Relaxed structures from a DFT study of C on Si's site near the interface of nitrided SiO2 on the polar faces of 4H-SiC

They can include metastable forms and reference structures, such as a clean host or a free molecule. Learned potentials proposed many of the starting structures, and made any amorphous part.

A periodic cell (C84H3N13O62Si121, charge -1, net moment 1 μB), relaxed in r2SCAN:
283
Lattice="11.0972 0 0 -0.4268 11.089 0 -0.4669 -0.38 26.8402" pbc="T T T"
C 7.982 0.688 0.556
C 2.026 2.045 0.721
C 3.285 7.273 0.703
C 0.206 7.93 0.698
C 10.128 2.925 0.809
C 6.337 6.498 0.77
N 5.004 1.363 0.934
C 1.214 5.041 0.874
N 8.369 8.768 0.892
N 5.402 9.55 0.874
N 2.447 10.233 0.945
N 10.539 10.955 0.903
N 7.096 3.593 0.987
N 4.193 4.268 0.982
N 9.248 5.807 1.016
Si 9.728 1.119 1.326
Si 5.024 7.837 1.298
Si 1.993 8.534 1.344
Si 10.041 9.272 1.308
Si 7.1 9.99 1.269
Si 1.574 0.308 1.375
Si 6.677 1.889 1.373
Si 3.757 2.572 1.381
Si 0.763 3.316 1.443
Si 2.943 5.498 1.44
Si 8.046 7.059 1.418
Si 4.135 10.742 1.378
Si 8.778 4.12 1.454
Si 5.841 4.758 1.457
Si -0.16 6.231 1.484
C 9.681 1.119 3.225
C 4.992 7.757 3.208
C 1.992 8.478 3.231
C 10.12 9.219 3.212
C 7.125 10.014 3.193
C 1.573 0.359 3.256
C 6.703 1.844 3.261
C 3.707 2.573 3.271
C 0.747 3.314 3.304
C 8.836 4.071 3.319
C 5.854 4.807 3.321
C 2.883 5.547 3.303
C -0.12 6.264 3.332
C 7.977 7.038 3.288
C 4.137 10.719 3.259
Si 6.271 0.125 3.893
Si 3.277 0.853 3.915
Si 0.302 1.585 3.91
Si 8.403 2.336 3.91
Si 5.41 3.07 3.931
Si 2.452 3.811 3.93
Si 7.557 5.309 3.941
Si 4.583 6.048 3.92
Si 1.591 6.77 3.92
Si 9.689 7.519 3.918
Si 6.698 8.282 3.872
Si 3.706 8.992 3.876
Si 0.717 9.716 3.883
Si 8.836 10.471 3.858
Si 10.557 4.535 3.955
C 6.27 0.125 5.788
C 3.275 0.858 5.8
C 0.304 1.588 5.793
C 8.403 2.336 5.797
C 5.402 3.075 5.829
C 2.449 3.825 5.805
C 10.57 4.535 5.842
C 7.56 5.302 5.817
C 4.584 6.053 5.801
C 1.59 6.774 5.802
C 9.687 7.513 5.797
C 6.696 8.27 5.776
C 3.708 8.992 5.778
C 0.72 9.709 5.757
C 8.835 10.466 5.759
Si 9.693 1.099 6.405
Si 6.691 1.849 6.432
Si 8.846 4.062 6.425
Si 5.849 4.809 6.437
Si 2.879 5.555 6.426
Si -0.121 6.285 6.424
Si 7.979 7.033 6.426
Si 4.993 7.777 6.424
Si 2 8.501 6.429
Si 10.12 9.239 6.417
Si 7.127 9.99 6.411
Si 4.129 10.723 6.422
Si 1.572 0.34 6.458
Si 3.677 2.576 6.468
Si 0.775 3.291 6.466
C 1.547 0.251 8.255
C 9.684 1.097 8.276
C 6.662 1.867 8.317
C 8.871 4.067 8.293
C 5.857 4.815 8.319
C 2.898 5.578 8.298
C -0.124 6.298 8.295
C 7.979 7.03 8.316
C 4.999 7.78 8.313
C 2.014 8.487 8.321
C 10.094 9.234 8.304
C 7.121 9.994 8.303
C 4.126 10.725 8.309
C 3.569 2.625 8.376
C 0.913 3.284 8.375
Si -0.091 -0.116 8.901
Si 7.974 0.634 8.932
Si 4.917 1.375 8.945
Si 10.17 2.805 8.878
Si 7.144 3.586 8.939
Si 1.198 5.102 8.903
Si 9.28 5.798 8.934
Si 6.273 6.545 8.946
Si 0.294 8.024 8.941
Si 8.407 8.765 8.935
Si 5.411 9.505 8.942
Si 2.39 10.249 8.918
C 2.147 2.507 9.019
Si 4.136 4.338 8.961
Si 3.293 7.287 8.953
C 2.062 2.211 10.544
C 10.093 2.849 10.723
C -0.116 -0.079 10.816
C 7.985 0.647 10.83
C 4.98 1.384 10.836
C 7.141 3.61 10.834
C 1.17 5.152 10.762
C 9.276 5.814 10.838
C 6.282 6.563 10.843
C 8.415 8.792 10.833
C 5.414 9.501 10.845
C 2.428 10.246 10.84
C 4.164 4.37 10.864
C 3.285 7.294 10.865
C 0.28 8.041 10.857
Si 0.742 3.377 11.122
Si 1.6 0.451 11.37
Si 9.714 1.155 11.424
Si 6.693 1.885 11.433
Si 3.698 2.645 11.427
Si 8.87 4.074 11.431
Si 7.996 7.064 11.436
Si 7.12 10.013 11.449
Si 4.131 10.742 11.448
Si 5.875 4.844 11.479
Si 2.852 5.569 11.493
Si -0.116 6.306 11.484
Si 4.989 7.771 11.49
Si 1.986 8.525 11.474
Si 10.123 9.307 11.462
C 0.756 3.333 12.851
C 9.728 1.185 13.331
C 6.684 1.899 13.307
C 3.685 2.63 13.348
C 8.004 7.074 13.305
C 7.113 10.025 13.341
C 4.138 10.729 13.344
C 1.6 0.448 13.44
C 8.908 4.064 13.355
C 5.912 4.85 13.399
C 2.832 5.524 13.436
C -0.123 6.27 13.444
C 4.973 7.741 13.419
C 1.972 8.507 13.368
C 10.115 9.331 13.38
Si 6.254 0.174 13.937
Si 0.368 1.85 13.871
Si 8.41 2.373 13.92
Si 2.219 3.753 13.88
Si -0.362 4.392 13.879
Si 7.672 5.346 13.925
Si 3.687 9.005 13.924
Si 8.808 10.571 13.939
Si 3.33 0.908 13.977
Si 5.421 3.143 13.974
Si 9.684 7.602 13.951
Si 6.704 8.28 13.971
Si 0.723 9.777 14.04
Si 4.558 5.983 14.057
Si 1.572 6.756 14.078
C 0.739 3.315 15.176
O 7.963 5.469 15.545
H 6.719 8.273 15.454
O 3.629 0.987 15.613
O 8.384 2.206 15.565
O 3.495 8.97 15.553
O 8.553 10.753 15.581
N 6.295 0.422 15.688
N 5.364 3.117 15.744
O 4.559 5.703 15.705
N 9.513 7.799 15.669
N 0.738 9.467 15.806
N 1.638 6.83 15.865
Si 7.918 0.768 16.186
Si 5.046 1.476 16.279
H 0.716 3.294 16.266
Si 2.134 8.477 16.283
Si 8.997 6.344 16.429
Si 5.015 4.508 16.726
O 10.368 5.472 16.712
Si -0.615 8.807 16.688
Si 0.619 6.292 17.176
O 6.135 5.174 17.712
O 0.036 7.72 17.725
O 7.914 0.878 17.77
O 3.925 3.948 17.84
O 8.233 6.789 17.757
O 2.585 8.474 17.818
O 9.763 9.717 17.824
O 4.893 1.523 17.901
Si 6.884 6.354 18.517
O 1.167 5.687 18.607
O 5.96 7.677 18.691
O 0.288 0.668 18.832
Si 4.001 2.601 18.751
O 2.514 2.014 18.983
Si 10.013 10.488 19.215
Si 7.623 0.393 19.272
O 6.034 10.344 19.327
Si 2.47 8.877 19.36
O 2.087 10.448 19.407
Si 1.723 0.763 19.584
Si 5.54 8.839 19.739
O 9.007 -0.225 19.793
O 7.44 5.812 19.931
Si 0.685 6.396 20.024
O 3.95 8.781 19.992
O 7.408 1.74 20.138
O 10.143 6.226 20.119
O 1.434 7.857 20.095
O 4.637 2.803 20.217
O -0.378 9.823 20.558
Si 8.807 5.524 20.75
O 8.929 3.894 20.866
O 6.227 8.446 21.143
O 1.402 0.886 21.183
Si 7.919 2.71 21.343
O 1.192 5.668 21.388
Si 5.131 2.611 21.741
Si 0.205 10.682 21.831
O 6.549 3.385 21.909
O 5.446 1.069 22.155
O 8.567 6.135 22.218
O 7.596 10.418 22.16
O 8.649 1.831 22.497
Si 6.604 9.2 22.505
O 3.983 3.108 22.75
O 10.52 0.038 22.782
O 1.263 9.91 22.789
Si 8.964 0.323 23.008
Si 1.29 5.779 22.995
O 5.309 9.805 23.251
O 2.341 6.917 23.448
Si 5.281 0.235 23.535
O 1.832 4.364 23.528
Si 7.727 6.601 23.497
O 7.333 8.154 23.453
O 6.396 5.694 23.672
O -0.102 6.111 23.735
O 3.718 0.225 23.859
Si 3.179 3.652 24.034
Si 2.036 10.356 24.153
O 8.61 0.001 24.571
O 4.589 7.308 24.685
O 6.136 0.862 24.78
O 4.194 4.672 24.773
Si 5.293 5.852 24.835
O 8.636 6.524 24.809
Si 2.992 7.517 24.793
O 2.577 9.055 24.919
O 1.505 0.126 25.119
O 2.638 2.528 25.063
Si 10.125 6.035 25.103
O -0.059 2.146 25.215
O 8.268 2.353 25.354
Si 7.595 0.853 25.528
O 9.976 4.453 25.46
Si 1.42 1.643 25.691
Si 9.73 2.897 25.836
O 2.532 6.695 26.12
O -0.289 7.127 26.124
O 6.119 5.849 26.215
H 0.79 4.668 26.624

A periodic cell (C84H3N13O62Si121, charge -1, net moment 1 μB), relaxed in r2SCAN:
283
Lattice="11.0972 0 0 -0.4268 11.089 0 -0.4669 -0.38 26.8402" pbc="T T T"
C 8.003 0.704 0.55
C 2.044 2.063 0.723
C 3.301 7.294 0.711
C 0.223 7.949 0.706
C 10.146 2.942 0.809
C 6.356 6.522 0.764
N 5.022 1.382 0.929
C 1.231 5.061 0.877
N 8.395 8.79 0.899
N 5.422 9.57 0.875
N 10.562 10.973 0.909
N 7.115 3.613 0.979
N 4.21 4.291 0.978
N 9.269 5.827 1.016
N 2.466 10.253 0.951
Si 9.747 1.136 1.324
Si 5.043 7.858 1.298
Si 10.065 9.292 1.319
Si 7.12 10.01 1.27
Si 1.595 0.328 1.38
Si 6.698 1.907 1.363
Si 3.776 2.594 1.379
Si 0.781 3.335 1.443
Si 5.86 4.783 1.447
Si 2.96 5.518 1.444
Si 8.067 7.08 1.418
Si 2.009 8.556 1.354
Si 4.155 10.764 1.379
Si 8.796 4.139 1.451
Si -0.141 6.25 1.49
C 9.702 1.135 3.223
C 6.731 1.858 3.244
C 5.009 7.778 3.208
C 2.005 8.506 3.249
C 10.147 9.243 3.23
C 7.145 10.032 3.194
C 1.598 0.386 3.263
C 3.733 2.598 3.266
C 0.767 3.334 3.305
C 8.855 4.091 3.314
C 5.876 4.837 3.304
C 2.898 5.568 3.307
C -0.101 6.284 3.338
C 8 7.061 3.288
C 4.157 10.741 3.26
Si 6.292 0.146 3.891
Si 3.305 0.882 3.917
Si 0.319 1.608 3.904
Si 8.425 2.355 3.902
Si 5.449 3.096 3.909
Si 2.474 3.829 3.939
Si 7.577 5.331 3.935
Si 4.6 6.066 3.918
Si 1.609 6.793 3.929
Si 9.71 7.54 3.925
Si 6.716 8.3 3.872
Si 3.726 9.013 3.88
Si 0.741 9.757 3.907
Si 8.853 10.489 3.861
Si 10.575 4.553 3.956
C 6.289 0.142 5.786
C 3.307 0.892 5.803
C 0.311 1.607 5.786
C 8.431 2.351 5.787
C 5.462 3.102 5.774
C 2.468 3.833 5.814
C 10.586 4.55 5.844
C 7.584 5.328 5.808
C 4.596 6.066 5.799
C 1.604 6.802 5.813
C 9.712 7.536 5.807
C 6.71 8.283 5.776
C 3.725 9.012 5.781
C 0.746 9.769 5.815
C 8.848 10.478 5.762
Si 9.7 1.108 6.405
Si 6.721 1.869 6.424
Si 8.854 4.08 6.42
Si 5.874 4.824 6.428
Si 2.889 5.562 6.428
Si -0.104 6.294 6.43
Si 7.998 7.052 6.427
Si 5.005 7.787 6.423
Si 2.02 8.531 6.439
Si 10.134 9.263 6.427
Si 7.137 10.002 6.413
Si 4.148 10.743 6.423
Si 1.605 0.423 6.458
Si 3.759 2.614 6.475
Si 0.782 3.298 6.468
C 9.678 1.085 8.277
C 6.735 1.857 8.307
C 3.854 2.652 8.27
C 8.841 4.083 8.287
C 5.878 4.852 8.309
C 2.889 5.571 8.298
C -0.105 6.268 8.302
C 8 7.051 8.317
C 4.996 7.787 8.312
C 2.003 8.558 8.332
C 10.129 9.254 8.314
C 7.128 9.99 8.305
C 4.144 10.745 8.31
C 1.56 0.531 8.37
C 0.798 3.162 8.377
Si -0.125 -0.095 8.948
Si 7.984 0.625 8.93
Si 4.987 1.409 8.906
Si 10.09 2.805 8.88
Si 7.133 3.594 8.926
Si 4.162 4.306 8.916
Si 1.204 5.023 8.904
Si 9.279 5.795 8.935
Si 6.284 6.556 8.94
Si 8.417 8.774 8.942
Si 5.413 9.508 8.942
C 1.613 1.952 9.022
Si 3.285 7.295 8.955
Si 0.303 8.012 8.955
Si 2.422 10.318 8.962
C 1.921 2.057 10.546
C 10.045 2.832 10.726
C -0.146 -0.111 10.847
C 7.97 0.63 10.833
C 4.979 1.364 10.81
C 7.119 3.599 10.827
C 4.135 4.338 10.834
C 1.156 5.104 10.761
C 9.263 5.799 10.839
C 6.266 6.548 10.839
C 8.401 8.775 10.838
C 5.401 9.487 10.845
C 3.269 7.277 10.864
C 0.271 8.018 10.865
C 2.408 10.244 10.87
Si 0.696 3.328 11.122
Si 3.65 2.591 11.332
Si 9.684 1.14 11.441
Si 6.675 1.873 11.427
Si 8.839 4.062 11.435
Si 7.978 7.044 11.437
Si 4.128 10.737 11.449
Si 1.549 0.404 11.466
Si 5.843 4.821 11.463
Si 2.839 5.538 11.476
Si -0.127 6.275 11.482
Si 4.976 7.755 11.486
Si 1.976 8.505 11.482
Si 10.1 9.274 11.478
Si 7.105 9.999 11.452
C 0.728 3.308 12.851
C 9.705 1.167 13.344
C 6.665 1.883 13.302
C 3.651 2.598 13.298
C 7.985 7.054 13.307
C 7.095 10.007 13.345
C 4.122 10.712 13.345
C 8.887 4.048 13.359
C 5.888 4.831 13.386
C 2.815 5.5 13.424
C -0.138 6.248 13.443
C 4.956 7.724 13.415
C 1.956 8.486 13.374
C 10.096 9.306 13.393
C 1.571 0.417 13.474
Si 6.236 0.16 13.937
Si 0.342 1.833 13.889
Si 8.385 2.358 13.924
Si 5.386 3.123 13.947
Si 2.203 3.726 13.858
Si -0.381 4.373 13.88
Si 7.647 5.325 13.924
Si 3.673 8.987 13.924
Si 8.787 10.55 13.949
Si 3.312 0.891 13.971
Si 4.54 5.964 14.046
Si 9.665 7.576 13.957
Si 6.685 8.261 13.972
Si 1.558 6.729 14.077
Si 0.704 9.745 14.061
C 0.726 3.298 15.176
O 7.941 5.448 15.545
H 6.698 8.254 15.455
O 3.611 0.979 15.605
O 8.361 2.193 15.569
O 3.48 8.949 15.554
O 8.531 10.735 15.59
N 6.276 0.411 15.687
N 5.329 3.108 15.722
O 4.546 5.697 15.697
N 9.499 7.771 15.676
N 0.725 9.435 15.82
N 1.624 6.8 15.865
Si 7.897 0.753 16.189
Si 5.027 1.469 16.269
H 0.71 3.28 16.266
Si 2.125 8.445 16.287
Si 8.979 6.315 16.432
Si 4.996 4.498 16.714
O 10.351 5.443 16.716
Si -0.629 8.776 16.698
Si 0.605 6.261 17.179
O 6.115 5.159 17.708
O 0.024 7.688 17.731
O 7.898 0.865 17.772
O 3.907 3.94 17.83
O 8.217 6.765 17.759
O 2.582 8.436 17.82
O 9.752 9.688 17.833
O 4.884 1.52 17.892
Si 6.867 6.335 18.519
O 1.157 5.662 18.611
Si 3.988 2.594 18.742
O 5.948 7.662 18.698
O 0.277 0.652 18.825
O 2.503 1.999 18.965
Si 10.004 10.472 19.217
Si 7.613 0.381 19.274
O 6.023 10.332 19.33
Si 2.461 8.859 19.356
O 2.075 10.43 19.384
Si 1.716 0.747 19.568
Si 5.529 8.828 19.744
O 8.998 -0.237 19.791
O 7.427 5.799 19.934
Si 0.676 6.382 20.024
O 3.939 8.772 19.995
O 7.4 1.73 20.137
O 10.134 6.215 20.116
O 1.423 7.844 20.094
O 4.62 2.796 20.211
O -0.383 9.816 20.562
Si 8.798 5.515 20.748
O 8.924 3.886 20.86
O 6.218 8.442 21.149
O 1.408 0.876 21.169
Si 7.911 2.705 21.337
O 1.184 5.664 21.394
Si 5.123 2.614 21.734
Si 0.206 10.681 21.829
O 6.541 3.388 21.894
O 5.443 1.075 22.155
O 8.57 6.128 22.218
O 7.6 10.416 22.155
O 8.639 1.831 22.495
Si 6.606 9.201 22.506
O 3.981 3.121 22.744
O 10.522 0.05 22.774
O 1.264 9.917 22.793
Si 8.964 0.325 23.002
Si 1.291 5.787 23
O 5.316 9.813 23.256
O 2.345 6.925 23.449
Si 5.288 0.243 23.538
O 1.835 4.375 23.541
Si 7.735 6.603 23.496
O 7.34 8.156 23.45
O 6.402 5.699 23.67
O -0.098 6.128 23.742
O 3.725 0.232 23.864
Si 3.187 3.664 24.035
Si 2.04 10.365 24.155
O 8.617 0.004 24.566
O 4.593 7.319 24.678
O 6.149 0.874 24.778
O 4.203 4.683 24.773
Si 5.3 5.865 24.833
O 8.643 6.533 24.81
Si 2.997 7.527 24.794
O 2.58 9.064 24.92
O 1.512 0.137 25.123
O 2.654 2.535 25.063
Si 10.132 6.051 25.111
O -0.042 2.161 25.214
O 8.287 2.361 25.35
Si 7.61 0.863 25.524
O 9.989 4.467 25.465
Si 1.434 1.655 25.692
Si 9.746 2.909 25.835
O 2.541 6.714 26.128
O -0.282 7.146 26.131
O 6.134 5.877 26.208
H 0.806 4.689 26.627

A periodic cell (C84H3N13O62Si121), relaxed in r2SCAN:
283
Lattice="11.0972 0 0 -0.4268 11.089 0 -0.4669 -0.38 26.8402" pbc="T T T"
C 7.985 0.702 0.554
C 2.027 2.06 0.72
C 3.286 7.29 0.706
C 0.207 7.947 0.701
C 10.129 2.94 0.807
C 6.341 6.514 0.768
N 5.006 1.378 0.933
C 1.215 5.059 0.874
N 8.377 8.786 0.902
N 5.406 9.566 0.875
N 10.543 10.97 0.909
N 7.097 3.608 0.987
N 4.195 4.286 0.983
N 9.251 5.823 1.02
N 2.449 10.25 0.95
Si 9.728 1.135 1.318
Si 5.028 7.853 1.29
Si 1.992 8.553 1.346
Si 10.048 9.289 1.311
Si 7.104 10.007 1.264
Si 1.577 0.325 1.368
Si 6.68 1.903 1.364
Si 3.758 2.589 1.37
Si 0.764 3.332 1.433
Si 8.779 4.135 1.447
Si 2.945 5.516 1.436
Si 8.05 7.075 1.417
Si 4.139 10.758 1.369
Si 5.843 4.775 1.452
Si -0.158 6.248 1.482
C 9.682 1.134 3.223
C 4.995 7.773 3.206
C 1.99 8.502 3.245
C 10.13 9.24 3.228
C 7.129 10.029 3.194
C 1.578 0.382 3.257
C 6.706 1.858 3.258
C 3.71 2.592 3.266
C 0.747 3.333 3.3
C 8.836 4.087 3.317
C 5.856 4.824 3.32
C 2.882 5.566 3.304
C -0.118 6.284 3.335
C 7.982 7.055 3.292
C 4.142 10.734 3.257
Si 6.276 0.139 3.886
Si 3.286 0.871 3.898
Si 0.3 1.606 3.893
Si 8.404 2.352 3.901
Si 5.415 3.086 3.92
Si 2.453 3.829 3.921
Si 10.556 4.554 3.945
Si 7.558 5.326 3.936
Si 4.584 6.063 3.914
Si 1.592 6.79 3.92
Si 9.693 7.538 3.92
Si 6.701 8.297 3.868
Si 3.711 9.007 3.871
Si 0.725 9.751 3.895
Si 8.838 10.487 3.855
C 6.276 0.136 5.786
C 3.29 0.875 5.789
C 0.297 1.609 5.782
C 8.405 2.349 5.793
C 5.407 3.087 5.822
C 2.447 3.838 5.801
C 10.565 4.555 5.835
C 7.559 5.318 5.817
C 4.582 6.064 5.8
C 1.59 6.799 5.808
C 9.696 7.537 5.807
C 6.698 8.281 5.776
C 3.714 9.005 5.778
C 0.734 9.763 5.807
C 8.837 10.479 5.76
Si 1.591 0.413 6.436
Si 9.686 1.11 6.397
Si 6.696 1.858 6.424
Si 3.687 2.59 6.448
Si 0.762 3.311 6.442
Si 8.84 4.078 6.418
Si 5.847 4.818 6.43
Si 2.877 5.568 6.418
Si -0.12 6.299 6.422
Si 7.983 7.048 6.425
Si 4.997 7.785 6.42
Si 2.01 8.526 6.43
Si 10.124 9.265 6.42
Si 7.13 9.998 6.408
Si 4.141 10.73 6.413
C 1.635 0.562 8.348
C 9.677 1.103 8.274
C 6.671 1.867 8.311
C 0.871 3.208 8.347
C 8.856 4.076 8.287
C 5.831 4.797 8.316
C 2.882 5.579 8.295
C -0.116 6.284 8.296
C 7.988 7.042 8.316
C 4.996 7.779 8.311
C 2.003 8.55 8.325
C 10.145 9.281 8.311
C 7.129 9.995 8.302
C 4.144 10.725 8.307
C 3.543 2.546 8.355
Si -0.094 -0.057 8.942
Si 7.97 0.631 8.936
Si 4.945 1.365 8.943
C 2.039 2.079 8.888
Si 10.134 2.81 8.875
Si 7.135 3.585 8.938
Si 1.196 5.06 8.9
Si 9.278 5.798 8.936
Si 6.267 6.539 8.947
Si 8.423 8.782 8.942
Si 5.423 9.496 8.947
Si 4.101 4.306 8.956
Si 3.288 7.299 8.959
Si 0.303 8.022 8.954
Si 2.432 10.291 8.96
C 2.03 2.094 10.535
C 10.08 2.836 10.717
C -0.115 -0.09 10.839
C 7.984 0.636 10.832
C 4.988 1.365 10.83
C 7.136 3.599 10.83
C 1.169 5.117 10.754
C 9.274 5.803 10.835
C 6.276 6.548 10.84
C 8.417 8.783 10.835
C 5.415 9.488 10.847
C 4.145 4.339 10.855
C 3.281 7.279 10.864
C 0.282 8.025 10.86
C 2.428 10.239 10.862
Si 0.742 3.33 11.096
Si 1.592 0.42 11.442
Si 9.705 1.148 11.439
Si 6.695 1.875 11.439
Si 3.685 2.602 11.403
Si 8.864 4.064 11.433
Si 7.992 7.05 11.437
Si 5.864 4.825 11.476
Si 2.845 5.548 11.492
Si -0.116 6.282 11.484
Si 4.988 7.756 11.495
Si 1.987 8.505 11.486
Si 10.12 9.287 11.475
Si 7.12 10.002 11.457
Si 4.142 10.729 11.464
C 0.764 3.301 12.829
C 9.726 1.171 13.336
C 6.684 1.885 13.307
C 3.679 2.605 13.329
C 8.002 7.059 13.302
C 7.112 10.01 13.345
C 8.908 4.048 13.35
C 5.907 4.833 13.39
C 2.83 5.505 13.428
C -0.121 6.25 13.437
C 4.972 7.725 13.417
C 1.972 8.489 13.371
C 10.114 9.314 13.384
C 4.14 10.713 13.351
C 1.598 0.425 13.457
Si 6.256 0.162 13.947
Si 0.366 1.835 13.875
Si 8.408 2.36 13.926
Si 2.22 3.732 13.866
Si -0.357 4.371 13.862
Si 7.67 5.33 13.924
Si 3.687 8.987 13.931
Si 8.806 10.555 13.949
Si 3.333 0.891 13.986
Si 5.416 3.127 13.971
Si 9.682 7.582 13.956
Si 6.703 8.264 13.975
Si 4.556 5.966 14.055
Si 1.572 6.734 14.084
Si 0.722 9.751 14.057
C 0.74 3.301 15.16
O 7.962 5.451 15.539
H 6.715 8.256 15.456
O 3.63 0.977 15.615
O 8.384 2.196 15.567
O 3.492 8.952 15.555
O 8.551 10.743 15.585
N 6.296 0.414 15.692
N 5.356 3.108 15.736
O 4.556 5.692 15.698
N 9.511 7.78 15.668
N 0.738 9.443 15.811
N 1.638 6.807 15.864
Si 7.919 0.759 16.197
H 0.713 3.287 16.248
Si 5.047 1.469 16.285
Si 2.135 8.453 16.293
Si 8.996 6.322 16.432
Si 5.011 4.5 16.727
O 10.369 5.45 16.703
Si -0.619 8.787 16.696
Si 0.618 6.268 17.182
O 6.131 5.169 17.707
O 0.035 7.698 17.723
O 7.914 0.873 17.776
O 3.918 3.94 17.832
O 8.231 6.772 17.754
O 2.589 8.444 17.823
O 9.761 9.699 17.827
O 4.897 1.523 17.903
Si 6.881 6.346 18.521
O 1.164 5.669 18.611
O 5.962 7.673 18.689
O 0.286 0.654 18.827
Si 3.996 2.597 18.753
O 2.512 2.001 18.972
Si 10.012 10.476 19.219
Si 7.622 0.387 19.28
O 6.03 10.34 19.326
Si 2.471 8.864 19.363
O 2.084 10.434 19.39
Si 1.723 0.749 19.576
Si 5.54 8.835 19.741
O 9.005 -0.238 19.793
O 7.438 5.807 19.932
Si 0.684 6.385 20.029
O 3.95 8.773 19.994
O 7.41 1.735 20.143
O 10.142 6.22 20.119
O 1.432 7.846 20.095
O 4.63 2.808 20.217
O -0.377 9.813 20.56
Si 8.806 5.521 20.753
O 8.929 3.893 20.869
O 6.231 8.445 21.143
O 1.409 0.874 21.176
Si 7.918 2.711 21.345
O 1.192 5.664 21.395
Si 5.127 2.619 21.741
Si 0.206 10.677 21.83
O 6.547 3.388 21.906
O 5.437 1.076 22.154
O 8.568 6.138 22.22
O 7.592 10.426 22.161
O 8.648 1.837 22.503
Si 6.602 9.204 22.504
O 10.521 0.041 22.777
O 3.983 3.123 22.751
O 1.261 9.909 22.796
Si 8.966 0.327 23.005
Si 1.293 5.785 23
O 5.304 9.809 23.248
Si 5.278 0.239 23.532
O 1.83 4.373 23.546
Si 7.727 6.61 23.495
O 2.349 6.922 23.451
O 7.332 8.163 23.456
O 6.395 5.704 23.674
O -0.097 6.129 23.741
O 3.716 0.23 23.867
Si 3.183 3.663 24.038
Si 2.034 10.361 24.156
O 8.618 0.011 24.573
O 4.59 7.318 24.708
O 6.136 0.866 24.778
O 4.196 4.681 24.784
Si 5.296 5.861 24.839
O 8.635 6.535 24.811
Si 2.992 7.527 24.797
O 2.574 9.063 24.93
O 1.504 0.133 25.125
O 2.645 2.535 25.069
Si 10.125 6.052 25.102
O -0.057 2.159 25.215
O 8.266 2.367 25.355
Si 7.597 0.864 25.517
O 9.979 4.469 25.468
Si 1.422 1.654 25.683
Si 9.731 2.911 25.828
O 2.522 6.709 26.129
O -0.292 7.144 26.131
O 6.129 5.856 26.218
H 0.791 4.688 26.624
